Relaxed surfaces of Ag (Fm-3m)

Miller indices refer to the conventional cell with roughly a = 4.1 Å. A slab's termination, or an adsorbate's site, needn't be the most stable one. Unless it was free, the lattice is the bulk crystal's, which may come from another functional.

A (111) slab with CO2H added as an adsorbate (Ag28CHO2), relaxed in RPBE with the first 14 atoms held:
32
Lattice="-1.4888 7.7359 0 -7.4439 2.5786 0 0 0 21.6935" pbc="T T F"
Ag 0 0 5.966
Ag -4.466 2.579 5.966
Ag -1.489 2.579 5.966
Ag -5.955 5.157 5.966
Ag -2.978 5.157 5.966
Ag -7.444 7.736 5.966
Ag -4.466 7.736 5.966
Ag -2.978 1.719 8.387
Ag -7.444 4.298 8.387
Ag -4.466 4.298 8.387
Ag -1.489 4.298 8.387
Ag -5.955 6.876 8.387
Ag -2.978 6.876 8.387
Ag -7.444 9.455 8.387
Ag -1.511 0.85 10.818
Ag -5.957 3.44 10.791
Ag -2.983 3.437 10.8
Ag -7.436 6.014 10.792
Ag -4.463 6.035 10.815
Ag -1.489 6.023 10.797
Ag -5.933 8.581 10.824
Ag -7.426 2.58 13.207
Ag -4.479 2.605 13.202
Ag -1.478 2.59 13.204
Ag -2.962 5.137 13.208
Ag -5.971 5.153 13.207
Ag -7.457 7.735 13.202
Ag -4.456 7.726 13.326
C -4.442 7.696 15.523
O -3.798 6.59 16.048
O -4.938 8.539 16.241
H -3.852 6.677 17.029

A (111) slab with CO2H added as an adsorbate (Ag28CHO2), relaxed in RPBE with the first 14 atoms held:
32
Lattice="-1.4888 7.7359 0 -7.4439 2.5786 0 0 0 21.6935" pbc="T T F"
Ag 0 0 5.966
Ag -4.466 2.579 5.966
Ag -1.489 2.579 5.966
Ag -5.955 5.157 5.966
Ag -2.978 5.157 5.966
Ag -7.444 7.736 5.966
Ag -4.466 7.736 5.966
Ag -2.978 1.719 8.387
Ag -7.444 4.298 8.387
Ag -4.466 4.298 8.387
Ag -1.489 4.298 8.387
Ag -5.955 6.876 8.387
Ag -2.978 6.876 8.387
Ag -7.444 9.455 8.387
Ag -1.481 0.847 10.828
Ag -5.979 3.427 10.811
Ag -2.974 3.439 10.782
Ag -7.445 6.014 10.791
Ag -4.459 6.022 10.81
Ag -1.483 6.042 10.813
Ag -5.945 8.597 10.807
Ag -4.442 2.589 13.197
Ag -1.474 2.613 13.193
Ag -2.977 5.131 13.194
Ag -5.949 5.161 13.207
Ag -7.439 7.733 13.21
Ag -4.515 7.739 13.239
Ag -7.407 2.579 13.317
C -2.119 7.729 15.424
O -3.308 7.742 15.702
H -6.276 2.545 16.047
O -7.165 2.554 16.444

A (111) slab with CO2H added as an adsorbate (Ag28CHO2), relaxed in RPBE with the first 14 atoms held:
32
Lattice="-1.4888 7.7359 0 -7.4439 2.5786 0 0 0 21.6935" pbc="T T F"
Ag 0 0 5.966
Ag -4.466 2.579 5.966
Ag -1.489 2.579 5.966
Ag -5.955 5.157 5.966
Ag -2.978 5.157 5.966
Ag -7.444 7.736 5.966
Ag -4.466 7.736 5.966
Ag -2.978 1.719 8.387
Ag -7.444 4.298 8.387
Ag -4.466 4.298 8.387
Ag -1.489 4.298 8.387
Ag -5.955 6.876 8.387
Ag -2.978 6.876 8.387
Ag -7.444 9.455 8.387
Ag -1.481 0.867 10.82
Ag -5.957 3.443 10.799
Ag -2.955 3.43 10.811
Ag -7.454 6.004 10.818
Ag -4.49 6.001 10.8
Ag -1.491 6.04 10.804
Ag -5.953 8.593 10.775
Ag -4.446 2.553 13.161
Ag -1.514 2.602 13.246
Ag -5.927 5.157 13.228
Ag -2.979 5.181 13.188
Ag -4.489 7.714 13.188
Ag -1.491 7.712 13.227
Ag -7.434 7.754 13.18
O -6.736 3.902 15.306
O -1.262 2.459 15.56
C -7.676 4.442 15.981
H -7.569 4.376 17.088

A (111) slab with CO2H added as an adsorbate (Ag28CHO2), relaxed in RPBE with the first 14 atoms held:
32
Lattice="-1.4888 7.7359 0 -7.4439 2.5786 0 0 0 21.6935" pbc="T T F"
Ag 0 0 5.966
Ag -4.466 2.579 5.966
Ag -1.489 2.579 5.966
Ag -5.955 5.157 5.966
Ag -2.978 5.157 5.966
Ag -7.444 7.736 5.966
Ag -4.466 7.736 5.966
Ag -2.978 1.719 8.387
Ag -7.444 4.298 8.387
Ag -4.466 4.298 8.387
Ag -1.489 4.298 8.387
Ag -5.955 6.876 8.387
Ag -2.978 6.876 8.387
Ag -7.444 9.455 8.387
Ag -1.503 0.857 10.808
Ag -5.929 3.426 10.812
Ag -2.995 3.43 10.809
Ag -7.441 6.015 10.774
Ag -4.467 6.045 10.824
Ag -1.484 6.023 10.78
Ag -5.944 8.599 10.826
Ag -1.45 2.592 13.176
Ag -5.968 5.161 13.185
Ag -2.966 5.164 13.184
Ag -7.481 7.722 13.173
Ag -8.929 10.311 13.18
Ag -4.464 2.595 13.257
Ag -4.463 7.732 13.263
O -4.289 2.284 15.535
O -4.593 8.053 15.548
C -3.693 1.306 16.08
H -3.69 1.317 17.194
